Relaxed point defects in Zr5Si4 (P41212)

Each is one defect in a periodic cell, named by the atoms that it adds and removes. Nearby atoms may have rearranged, and its site needn't be the most stable one. Unless it was free, the lattice is the bulk crystal's, which may come from another functional.

One interstitial O atom (OSi32Zr40), relaxed in PBEsol with the lattice free:
73
Lattice="-7.0769 -7.0769 0 0.0165 7.0604 -13.0075 14.1997 14.108 -26.0399" pbc="T T T"
Si 12.137 18.731 -36.53
Si 6.798 11.978 -34.936
Si 9.637 16.203 -34.882
Zr 8.18 14.106 -34.149
Zr 11.686 17.656 -34.136
Zr 10.671 15.162 -32.095
Si 5.729 10.214 -31.712
Si 8.593 13.063 -31.603
Zr 7.146 11.618 -29.744
Zr 4.827 9.32 -29.285
Zr 9.634 14.07 -28.826
Si 7.488 9.15 -28.466
Zr 13.153 14.105 -27.655
Zr 9.737 10.565 -27.6
Si 8.174 12.639 -26.964
Si 3.925 8.428 -26.827
Zr 6.011 10.565 -26.498
Zr 1.272 8.267 -26.031
Zr 10.659 13.023 -25.497
Si 8.371 10.883 -25.176
Si 5.652 8.056 -25.096
Zr 3.564 9.557 -24.378
Zr 7.104 13.099 -24.423
Si 5.016 11.619 -23.701
Si 2.142 7.413 -23.572
Zr 7.063 9.488 -23.205
Zr 9.399 11.823 -22.778
Zr 4.619 7.079 -22.293
Si -0.329 4.917 -21.968
Si 2.514 9.143 -21.828
Zr 4.597 10.588 -21.173
Zr 1.055 7.043 -21.129
Si 6.08 8.496 -20.462
Si 3.215 5.649 -20.326
Zr 8.18 10.571 -20.004
Zr -1.2 5.813 -19.538
Zr 5.879 5.812 -19.516
Zr 3.559 8.115 -19.05
Si -1.362 3.15 -18.728
Si 1.484 6.014 -18.592
Zr 3.577 4.531 -17.881
Zr 7.108 8.066 -17.925
Si 2.132 2.449 -17.226
Si 4.983 6.682 -17.086
Zr 0.067 4.553 -16.76
Zr -2.265 2.257 -16.276
Zr 2.476 6.998 -15.849
Si 0.402 2.077 -15.482
Si 4.608 4.951 -15.353
Zr 2.546 3.499 -14.676
Zr 6.088 7.038 -14.631
Si 1.044 5.587 -13.958
Si -3.205 1.228 -13.878
Zr -1.065 3.517 -13.557
Zr -5.824 1.216 -13.011
O -3.018 4.022 -13.011
Zr 3.553 5.946 -12.556
Si 1.416 3.86 -12.227
Si -1.449 1.031 -12.089
Zr -3.523 2.595 -11.454
Zr 0.017 6.011 -11.399
Si -4.938 0.346 -10.588
Zr -0.019 2.492 -10.228
Zr 2.308 4.762 -9.769
Zr -2.47 0.004 -9.31
Si -1.026 1.45 -7.451
Si -3.874 -1.413 -7.342
Zr 1.074 3.528 -6.958
Zr -3.509 -2.533 -4.918
Zr 0.018 1.037 -4.904
Si -4.962 -4.582 -4.172
Si -2.11 -0.344 -4.118
Si -2.434 -2.083 -2.523
